Relaxed structures: R-3m PtTe(0001) on Pm-3m CoAl(110)

4 cells of PtTe(0001) on 5 of CoAl(110), with [1-210] along [1-10]; the film is strained by +2.7% and +0.6% in the plane and −1.8% along its normal. The learned potential PET-MAD placed the film on the substrate, for up to three pairs of terminations. DFT then relaxed up to 6 Å on each side of the interface, with the rest of the substrate held and the rest of the film rigid, and the same atoms of each slab alone.

The interface (30 Al, 30 Co, 16 Pt and 16 Te atoms), relaxed in r2SCAN+rVV10:
92
Lattice="0 3.9832 0 -14.0826 0 0 0 0 36" pbc="T T F"
Al -12.674 0.005 6.58
Al -9.857 0.005 6.58
Al -7.041 0.005 6.58
Al -4.224 0.005 6.58
Al -1.408 0.005 6.58
Co -11.265 1.994 6.738
Co -8.449 1.994 6.738
Co -5.632 1.994 6.738
Co -2.816 1.994 6.738
Co 0.001 1.994 6.738
Al -12.674 1.991 8.629
Al -9.858 1.991 8.629
Al -7.041 1.991 8.629
Al -4.225 1.991 8.629
Al -1.408 1.991 8.629
Co -11.266 3.982 8.675
Co -8.449 3.982 8.675
Co -5.633 3.982 8.675
Co -2.816 3.982 8.675
Co 0 3.982 8.675
Al -12.675 0 10.623
Al -9.858 0 10.623
Al -7.042 0 10.623
Al -4.225 0 10.623
Al -1.409 0 10.623
Co -11.266 1.992 10.632
Co -8.449 1.992 10.632
Co -5.633 1.992 10.632
Co -2.816 1.992 10.632
Co 0 1.992 10.632
Co -11.262 0.003 12.611
Co -5.631 0.002 12.636
Co -0.008 0.002 12.615
Al -12.675 1.996 12.601
Al -9.851 1.99 12.61
Al -7.037 1.991 12.628
Al -4.227 1.991 12.631
Al -1.416 1.991 12.615
Co -8.442 3.98 12.625
Co -2.822 3.981 12.63
Al -12.672 0.018 14.588
Co -14.081 2 14.572
Co -11.269 2.004 14.565
Co -8.456 1.972 14.599
Co -5.634 2.007 14.621
Co -2.808 1.977 14.607
Al -9.861 3.974 14.618
Al -1.402 3.975 14.633
Al -7.05 0 14.658
Al -4.224 0.002 14.664
Al -12.665 2.051 16.532
Co -14.005 0.024 16.571
Co -11.308 0.019 16.551
Co -5.654 0.038 16.631
Al -9.897 1.955 16.574
Al -7.069 2.005 16.634
Al -4.208 1.997 16.647
Al -1.364 1.957 16.609
Co -8.522 3.949 16.609
Co -2.767 3.951 16.608
Te -12.715 0.626 18.85
Te -9.057 3.135 19.023
Te -2.181 3.197 18.997
Te -5.597 0.744 19.068
Pt -0.892 1.058 20.236
Pt -11.439 2.804 20.177
Pt -7.894 1.065 20.3
Pt -4.4 2.82 20.327
Pt -10.272 0.871 21.629
Pt -13.758 3.005 21.622
Pt -3.179 0.875 21.717
Pt -6.733 3.004 21.733
Te -12.587 1.027 22.823
Te -5.512 1.014 22.904
Te -9.1 2.843 22.856
Te -1.971 2.864 22.884
Te -7.811 0.947 25.655
Te -0.77 0.947 25.655
Te -11.332 2.939 25.655
Te -4.29 2.939 25.655
Pt -10.134 0.946 26.866
Pt -3.093 0.946 26.866
Pt -13.655 2.937 26.866
Pt -6.614 2.937 26.866
Pt -12.463 0.946 28.332
Pt -5.422 0.946 28.332
Pt -8.942 2.937 28.332
Pt -1.901 2.937 28.332
Te -7.746 0.945 29.515
Te -0.704 0.945 29.515
Te -11.266 2.936 29.515
Te -4.225 2.936 29.515

The strained slab of R-3m PtTe(0001) alone (16 Pt and 16 Te atoms), relaxed in r2SCAN+rVV10:
32
Lattice="0 3.9832 0 -14.0826 0 0 0 0 24" pbc="T T F"
Te -12.597 0.944 6.764
Te -5.556 0.944 6.764
Te -9.077 2.936 6.764
Te -2.035 2.936 6.764
Pt -7.879 0.944 7.955
Pt -0.838 0.944 7.955
Pt -11.4 2.936 7.955
Pt -4.359 2.936 7.955
Pt -10.203 0.944 9.404
Pt -3.162 0.944 9.404
Pt -13.723 2.936 9.404
Pt -6.682 2.936 9.404
Te -12.529 0.944 10.61
Te -5.488 0.944 10.61
Te -9.008 2.936 10.61
Te -1.967 2.936 10.61
Te -7.868 0.943 13.354
Te -0.827 0.943 13.354
Te -11.389 2.935 13.354
Te -4.347 2.935 13.354
Pt -10.191 0.942 14.565
Pt -3.15 0.942 14.565
Pt -13.712 2.933 14.565
Pt -6.67 2.933 14.565
Pt -12.52 0.941 16.031
Pt -5.478 0.941 16.031
Pt -8.999 2.933 16.031
Pt -1.958 2.933 16.031
Te -7.802 0.941 17.214
Te -0.761 0.941 17.214
Te -11.323 2.932 17.214
Te -4.282 2.932 17.214
